Relaxed point defects in W2C (Pbcn)

Each is one defect in a periodic cell, named by the atoms that it adds and removes. Nearby atoms may have rearranged, and its site needn't be the most stable one. Unless it was free, the lattice is the bulk crystal's, which may come from another functional.

P in place of one W atom (C16PW31), relaxed in r2SCAN:
48
Lattice="-4.7155 6.0794 5.2075 -4.7155 6.0794 -5.2075 -4.7155 -6.0794 -5.2075" pbc="T T T"
W -8.217 2.367 -7.373
W -8.222 -0.806 -7.316
C -7.09 0.773 -6.532
C -9.432 3.821 -6.498
W -5.9 2.288 -5.654
W -5.895 5.288 -5.652
W -10.595 5.37 -5.662
W -5.932 -3.741 -5.584
W -5.872 -0.752 -5.64
W -10.633 2.301 -5.64
W -8.274 0.776 -4.79
W -8.217 3.785 -4.785
P -13.45 6.215 -4.558
C -11.88 5.508 -3.98
C -4.668 -3.733 -3.91
C -7.074 -0.725 -3.916
C -9.445 2.329 -3.91
C -4.707 2.304 -3.908
C -7.068 5.343 -3.895
W -10.649 3.839 -3.053
W -5.817 6.862 -3.063
W -5.921 -2.267 -3.003
W -5.843 0.748 -3.047
W -5.933 3.777 -3.022
W -10.501 6.752 -2.972
W -8.259 -0.692 -2.198
W -3.56 -0.712 -2.195
W -8.185 2.323 -2.215
W -3.498 2.29 -2.185
W -8.274 5.345 -2.167
W -8.205 8.376 -2.182
C -7.097 0.776 -1.3
C -2.32 0.763 -1.292
C -4.734 3.749 -1.289
C -9.421 3.776 -1.317
C -7.034 6.827 -1.317
C -9.405 9.87 -1.344
W -5.926 2.278 -0.449
W -5.833 5.348 -0.436
W -3.551 0.751 0.416
W -8.243 3.837 0.431
W -3.478 3.772 0.425
W -8.252 6.829 0.431
W -8.197 9.827 0.415
C -4.721 2.269 1.297
C -7.03 5.353 1.308
W -5.929 3.754 2.159
W -5.847 6.85 2.181

P in place of one C atom (C15PW32), relaxed in r2SCAN:
48
Lattice="-4.7155 6.0794 5.2075 -4.7155 6.0794 -5.2075 -4.7155 -6.0794 -5.2075" pbc="T T T"
W -8.265 -0.76 -7.377
W -8.101 2.423 -7.177
C -7.065 0.737 -6.51
C -9.46 3.82 -6.464
W -5.996 -3.732 -5.718
W -5.87 -0.745 -5.636
W -10.659 2.305 -5.606
W -5.863 2.259 -5.629
W -5.88 5.296 -5.644
W -10.55 5.377 -5.62
W -8.288 0.75 -4.788
W -8.244 3.788 -4.749
P -4.604 -3.815 -3.875
C -7.075 -0.724 -3.924
C -9.438 2.295 -3.899
C -4.701 2.312 -3.888
C -11.782 5.346 -3.902
C -7.087 5.327 -3.913
W -5.848 0.748 -3.05
W -10.634 3.794 -3.042
W -5.935 3.769 -3.024
W -5.907 6.715 -2.961
W -10.563 6.814 -3.021
W -6.005 -2.244 -2.935
W -8.281 -0.757 -2.192
W -3.569 -0.728 -2.181
W -8.211 2.298 -2.194
W -3.509 2.3 -2.171
W -8.31 5.363 -2.188
W -8.227 8.369 -2.174
C -2.364 0.728 -1.3
C -7.034 0.754 -1.343
C -9.435 3.794 -1.336
C -4.718 3.791 -1.31
C -7.091 6.829 -1.269
C -9.422 9.859 -1.291
W -5.912 2.311 -0.44
W -5.831 5.361 -0.42
W -8.317 0.538 0.258
W -8.13 3.881 0.295
W -3.573 0.749 0.421
W -3.507 3.797 0.419
W -8.274 6.825 0.442
W -8.197 9.842 0.425
C -4.721 2.305 1.299
C -7.044 5.358 1.318
W -5.916 3.795 2.198
W -5.857 6.828 2.193
